Relaxed structures: F-43m TiNiSn(110) on Fm-3m NaBr(110)

1 cell of TiNiSn(110) on 1 of NaBr(110), with [1-10] along [1-10]; the film is strained by −0.1% and −0.1% in the plane and +0.1% along its normal. The learned potential PET-MAD placed the film on the substrate, for up to three pairs of terminations. DFT then relaxed up to 6 Å on each side of the interface, with the rest of the substrate held and the rest of the film rigid, and the same atoms of each slab alone.

The interface (9 Br, 9 Na, 11 Ni, 11 Sn and 11 Ti atoms), relaxed in r2SCAN+rVV10:
51
Lattice="4.165 0 0 0 5.8901 0 0 0 53.76" pbc="T T F"
Br 0.007 2.943 6.923
Na 4.161 0 7.151
Na 2.09 2.946 8.955
Br 2.081 5.889 9.083
Br 0.001 2.944 11.116
Na 4.162 5.889 11.167
Br 2.083 0 13.219
Na 2.083 2.945 13.219
Na 0 0 15.302
Br 0 2.945 15.302
Br 2.083 0 17.384
Na 2.083 2.945 17.384
Na 0 5.884 19.439
Br 0 2.938 19.498
Br 2.082 5.881 21.482
Na 2.083 2.942 21.583
Na 0 0.029 23.542
Br 4.164 2.904 23.771
Sn 2.083 5.679 25.835
Ti 2.083 2.665 25.957
Ni 0.001 4.106 26.008
Ti 0.001 5.549 27.938
Ni 2.083 1.201 27.972
Sn 0.001 2.611 28.019
Sn 2.083 5.605 30.048
Ti 2.083 2.662 30.074
Ni 0.001 4.12 30.064
Ni 2.083 1.176 32.143
Sn 0.001 2.648 32.143
Ti 0.001 5.593 32.143
Ti 2.083 2.648 34.228
Ni 0.001 4.121 34.228
Sn 2.083 5.593 34.228
Ni 2.083 1.176 36.314
Sn 0.001 2.648 36.314
Ti 0.001 5.593 36.314
Ti 2.083 2.648 38.399
Ni 0.001 4.121 38.399
Sn 2.083 5.593 38.399
Ni 2.083 1.176 40.484
Sn 0.001 2.648 40.484
Ti 0.001 5.593 40.484
Ti 2.083 2.646 42.547
Ni 0.003 4.122 42.55
Sn 2.083 5.592 42.569
Ni 2.085 1.184 44.645
Sn 0 2.636 44.605
Ti 0.003 5.595 44.676
Ti 2.083 2.744 46.59
Ni 0.001 4.183 46.596
Sn 2.083 5.666 46.866

The strained slab of F-43m TiNiSn(110) alone (11 Ni, 11 Sn and 11 Ti atoms), relaxed in r2SCAN+rVV10:
33
Lattice="4.165 0 0 0 5.8901 0 0 0 34.56" pbc="T T F"
Sn 2.083 5.714 6.69
Ti 2.083 2.748 7.005
Ni 0 4.156 7.011
Ni 2.083 1.21 8.928
Ti 0 5.578 8.896
Sn 0 2.627 8.997
Ti 2.083 2.669 11.038
Ni 0 4.129 11.04
Sn 2.083 5.609 11.012
Ni 2.083 1.181 13.108
Sn 0 2.654 13.108
Ti 0 5.599 13.108
Ti 2.083 2.654 15.194
Ni 0 4.126 15.194
Sn 2.083 5.599 15.194
Ni 2.083 1.181 17.279
Sn 0 2.654 17.279
Ti 0 5.599 17.279
Ti 2.083 2.654 19.364
Ni 0 4.126 19.364
Sn 2.083 5.599 19.364
Ni 2.083 1.181 21.45
Sn 0 2.654 21.45
Ti 0 5.599 21.45
Ti 2.083 2.651 23.513
Ni 0.002 4.127 23.515
Sn 2.083 5.598 23.534
Ni 2.084 1.19 25.61
Sn 0 2.642 25.571
Ti 0.002 5.6 25.642
Ti 2.082 2.75 27.555
Ni 0.001 4.188 27.562
Sn 2.082 5.671 27.831
